Computed properties of MgAgF4 (I4/mcm)

MgAgF4 was derived from CaAgF4 (I4/mcm; itself a constructed crystal) by replacing Ca by Mg.

Method
The geometry is from r2SCAN (500 eV cutoff) under symmetry constraints. Values from the hybrid HSE06, PBEsol and the machine-learned potential PET-MAD-S 1.6 follow a separate relaxation.

Computing times, on virtual CPUs of a shared Intel Xeon server
Method | k-points | One run
r2SCAN | 8×8×8 | 1.7 min on 1 CPU
PBEsol | 8×8×8 | 83 s on 1 CPU
r2SCAN+SOC | 8×8×8 | 1.9 min on 2 CPUs
HSE06 | 8×8×8 | 64 s on 12 CPUs
PET-MAD-S 1.6 | n/a | under 1 s on 1 CPU
One run is the wall time to compute the 12-atom cell from scratch, at fixed geometry with those k-points, plus any analysis of its bands, orbitals and charges, which differs between methods.

A machine-learned potential finds that this structure, once disturbed, distorts and gains at least 68 meV per atom. HSE06 tends to make a metal's bands too wide and its moments too large, so a GGA is often nearer to measurement. The density of states is a broadened average over interpolated bands, and can be 20% or more from the value at the Fermi level itself.

Structure
data_MgAgF4
_symmetry_space_group_name_H-M 'I4/mcm'
_symmetry_Int_Tables_number 140
_cell_length_a 5.105
_cell_length_b 5.105
_cell_length_c 10.68
_cell_angle_alpha 90
_cell_angle_beta 90
_cell_angle_gamma 90
loop_
_atom_site_label
_atom_site_fract_x
_atom_site_fract_y
_atom_site_fract_z
F1 0.3008 0.1992 0.1438
Mg1 0 0 0.25
Ag1 0 0.5 0

Stability
At 0 K, r2SCAN finds it unstable, with imaginary vibration at the zone centre (down to 54i cm⁻¹).

Properties
Property | Method and value
Formation energy (eV/atom) | r2SCAN gives −2.432, HSE06 gives −2.192, PBEsol gives −2.194, PET-MAD-S 1.6 gives −2.450
Volume per atom (Å³) | r2SCAN gives 11.60, HSE06 gives 11.77, PBEsol gives 11.63, PET-MAD-S 1.6 gives 11.57
Density of states within 0.4 eV of E_F (states/eV per atom) | r2SCAN gives 0.41, HSE06 gives 0.39, PBEsol gives 0.41
Highest phonon at Γ (cm⁻¹) | r2SCAN gives 475, PBEsol gives 462, PET-MAD-S 1.6 gives 492

It has no band gap in r2SCAN, and the states at the Fermi level are mainly Ag d and F p. It has none in HSE06 either.